Relaxed crystal structures

TaIBr3 (Immm), relaxed in r2SCAN+D4:
{"group": "Immm", "cell": {"a": 7.377, "b": 8.609, "c": 10.047}, "sites": [["Ta", "4e", 0.293, 0, 0], ["I", "4i", 0, 0, 0.1933], ["Br", "4j", 0.5, 0, 0.206], ["Br", "8n", 0.2594, 0.2847, 0]]}

TaI2Cl2 (Immm), relaxed in r2SCAN+D4:
{"group": "Immm", "cell": {"a": 7.526, "b": 8.28, "c": 9.975}, "sites": [["Ta", "4e", 0.2919, 0, 0], ["I", "4i", 0, 0, 0.1906], ["I", "4j", 0.5, 0, 0.2274], ["Cl", "8n", 0.27, 0.2792, 0]]}

TaI3F6 (C2), relaxed in r2SCAN+D4:
{"group": "C2", "cell": {"a": 14.082, "b": 7.315, "c": 7.87, "beta": 142.81}, "sites": [["Ta", "2a", 0, 0, 0], ["I", "2b", 0, 0.3009, 0.5], ["I", "4c", 0.0828, 0.5378, 0.8636], ["F", "4c", -0.0123, 0.0071, 0.74], ["F", "4c", 0.1661, 0.1685, 0.2323], ["F", "4c", 0.1489, 0.801, 0.1869]]}

TaIBr2F6 (C2), relaxed in r2SCAN+D4:
{"group": "C2", "cell": {"a": 11.84, "b": 7.009, "c": 7.339, "beta": 128.98}, "sites": [["Ta", "2a", 0, 0, 0], ["I", "2b", 0, 0.2851, 0.5], ["Br", "4c", 0.0708, 0.5134, 0.8099], ["F", "4c", 0.0435, 0.0126, 0.7866], ["F", "4c", 0.1459, 0.1797, 0.2027], ["F", "4c", 0.14, 0.7995, 0.153]]}

TaI2BrF6 (P1), relaxed in r2SCAN+D4:
{"group": "P1", "cell": {"a": 7.57, "b": 7.257, "c": 7.289, "alpha": 45, "beta": 65.39, "gamma": 88.82}, "sites": [["Ta", "1a", 0, 0, 0], ["I", "1a", 0.4914, 0.2623, 0.0336], ["I", "1a", 0.6827, 0.4154, 0.1697], ["Br", "1a", 0.2806, 0.5507, 0.9239], ["F", "1a", 0.7186, -0.028, 1.0721], ["F", "1a", 0.2688, 1.0341, -0.0491], ["F", "1a", 0.9002, -0.0786, 0.343], ["F", "1a", 0.0849, 0.3991, 0.6918], ["F", "1a", 0.8763, 0.5895, 0.2941], ["F", "1a", 0.1069, 1.0298, 0.6894]]}

TaI3F6 (P1), relaxed in r2SCAN+D4:
{"group": "P1", "cell": {"a": 7.831, "b": 7.325, "c": 7.022, "alpha": 48.26, "beta": 65.54, "gamma": 90.17}, "sites": [["Ta", "1a", 0, 0, 0], ["I", "1a", 0.5037, 0.2843, 0.0129], ["I", "1a", 0.6943, 0.432, 0.16], ["I", "1a", 0.2952, 0.5952, 0.8888], ["F", "1a", 0.7464, 0.9915, 0.0239], ["F", "1a", 0.2493, 0.023, 0.9845], ["F", "1a", 0.8879, 0.9464, 0.3364], ["F", "1a", 0.0973, 0.375, 0.6858], ["F", "1a", 0.8796, 0.6135, 0.2877], ["F", "1a", 0.1238, -0.0051, 0.7038]]}

TaI3F6 (P1), relaxed in r2SCAN+rVV10:
{"group": "P1", "cell": {"a": 7.764, "b": 7.275, "c": 6.749, "alpha": 48.1, "beta": 66.75, "gamma": 90.27}, "sites": [["Ta", "1a", 0, 0, 0], ["I", "1a", 0.505, 0.2866, 0.0076], ["I", "1a", 0.6965, 0.4278, 0.1693], ["I", "1a", 0.2944, 0.601, 0.8788], ["F", "1a", 0.7442, 0.9884, 0.0262], ["F", "1a", 0.2515, 0.0225, 0.9828], ["F", "1a", 0.8948, 0.9486, 0.3444], ["F", "1a", 0.0909, 0.375, 0.679], ["F", "1a", 0.8873, 0.613, 0.2941], ["F", "1a", 0.1178, 0.994, 0.6952]]}
